Relaxed crystal structures

Ba2Zn4SnSi3 (P4mm), relaxed in r2SCAN:
{"group": "P4mm", "cell": {"a": 4.56, "c": 10.459}, "sites": [["Ba", "1a", 0, 0, 0], ["Ba", "1b", 0.5, 0.5, 0.4825], ["Zn", "2c", 0.5, 0, 0.2381], ["Zn", "2c", 0.5, 0, 0.759], ["Sn", "1a", 0, 0, 0.6152], ["Si", "1a", 0, 0, 0.3574], ["Si", "1b", 0.5, 0.5, 0.1138], ["Si", "1b", 0.5, 0.5, 0.8813]]}

BaAgInSn2 (I-4m2), relaxed in r2SCAN:
{"group": "I-4m2", "cell": {"a": 4.963, "c": 11.816}, "sites": [["Ba", "2a", 0, 0, 0], ["Ag", "2c", 0, 0.5, 0.25], ["In", "2d", 0, 0.5, 0.75], ["Sn", "4e", 0, 0, 0.3794]]}

CsTl3Sn (Cmcm), relaxed in r2SCAN:
{"group": "Cmcm", "cell": {"a": 7.862, "b": 12.25, "c": 7.538}, "sites": [["Cs", "4c", 0, 0.2365, 0.25], ["Tl", "4c", 0, 0.8803, 0.25], ["Tl", "8e", 0.2695, 0, 0], ["Sn", "4c", 0, 0.6339, 0.25]]}

BaZn2Sn2 (I4/mmm), relaxed in r2SCAN:
{"group": "I4/mmm", "cell": {"a": 4.814, "c": 11.229}, "sites": [["Ba", "2a", 0, 0, 0], ["Zn", "4d", 0, 0.5, 0.25], ["Sn", "4e", 0, 0, 0.3713]]}

Ba2Zn4Sn3Si (P4mm), relaxed in r2SCAN:
{"group": "P4mm", "cell": {"a": 4.723, "c": 11.013}, "sites": [["Ba", "1a", 0, 0, 0], ["Ba", "1b", 0.5, 0.5, 0.5142], ["Zn", "2c", 0.5, 0, 0.2623], ["Zn", "2c", 0.5, 0, 0.7428], ["Si", "1a", 0, 0, 0.636], ["Sn", "1a", 0, 0, 0.3926], ["Sn", "1b", 0.5, 0.5, 0.1354], ["Sn", "1b", 0.5, 0.5, 0.8719]]}
